Relaxed structures: GaP/GaAs0.1875P0.8125 on AlP(001)

Each layer is strained to the substrate's lattice, and an alloy is one quasirandom cell.

A superlattice of the two layers (As5Ga48P43), relaxed in r2SCAN:
96
Lattice="7.7258 0 0 0 7.7258 0 0 0 32.6956" pbc="T T T"
Ga 3.874 3.866 0.671
Ga 7.715 3.904 0.709
Ga 0.002 7.683 0.695
Ga 3.863 7.722 0.658
P 1.941 3.871 2.03
P 1.941 7.717 2.03
P 5.786 7.717 2.03
P 5.785 3.871 2.05
Ga 1.933 1.932 3.376
Ga 5.794 1.927 3.382
Ga 1.943 5.794 3.393
Ga 5.784 5.798 3.399
P 0.002 1.93 4.732
P 3.862 1.93 4.735
P 0.002 5.796 4.735
P 3.862 5.796 4.755
Ga 0.002 0.001 6.088
Ga 3.862 0.004 6.096
Ga 0.001 3.862 6.087
Ga 3.863 3.859 6.094
P 1.93 0.002 7.444
P 5.796 0.002 7.443
P 1.93 3.862 7.444
P 5.796 3.862 7.443
Ga 1.931 1.931 8.796
Ga 5.796 1.932 8.797
Ga 1.932 5.796 8.794
Ga 5.795 5.795 8.795
P 0.002 1.93 10.147
P 3.862 1.93 10.148
P 0.002 5.796 10.148
P 3.862 5.796 10.148
Ga 0 0.002 11.502
Ga 3.863 0.001 11.504
Ga 0.004 3.862 11.495
Ga 3.859 3.863 11.498
P 5.796 3.861 12.837
P 1.93 0.002 12.857
P 5.796 0.002 12.857
P 1.93 3.861 12.856
Ga 1.931 1.931 14.215
Ga 5.795 1.943 14.201
Ga 1.926 5.795 14.206
Ga 5.8 5.783 14.193
P 3.869 5.787 15.539
P 3.869 1.939 15.562
P 7.719 1.94 15.565
P 7.719 5.787 15.562
Ga 7.682 0 16.901
Ga 0.001 3.864 16.934
Ga 3.861 3.876 16.916
Ga 3.904 7.714 16.884
P 1.94 3.873 18.291
P 5.785 3.873 18.271
As 1.939 7.716 18.292
P 5.784 7.716 18.29
Ga 5.751 1.944 19.615
Ga 1.977 1.974 19.668
Ga 1.933 5.752 19.709
Ga 5.791 5.782 19.656
P 3.881 1.948 21.039
As 7.71 1.946 21.036
P 3.878 5.779 21.041
P 7.709 5.777 21.04
Ga 3.905 -0.001 22.373
Ga 3.873 3.865 22.421
Ga 7.682 7.683 22.409
Ga 7.717 3.903 22.458
P 1.939 3.869 23.792
P 5.787 3.869 23.792
As 1.939 7.721 23.791
P 5.786 7.719 23.791
Ga 5.794 1.941 25.141
Ga 5.787 5.785 25.148
Ga 1.931 1.974 25.188
Ga 1.938 5.752 25.196
P 3.878 1.947 26.522
P 7.71 1.947 26.521
P 3.878 5.778 26.52
P 7.71 5.779 26.521
Ga 3.903 7.718 27.842
Ga 7.683 0 27.852
Ga 3.877 3.87 27.894
Ga 7.713 3.863 27.903
P 1.939 3.871 29.245
As 1.937 7.717 29.246
P 5.786 7.717 29.245
P 5.788 3.87 29.265
Ga 5.751 1.928 30.59
Ga 1.977 1.975 30.623
Ga 5.793 5.795 30.629
Ga 1.932 5.751 30.662
P 3.872 1.938 32.003
As 7.719 1.937 32
P 3.87 5.787 32.001
P 7.718 5.787 32.003
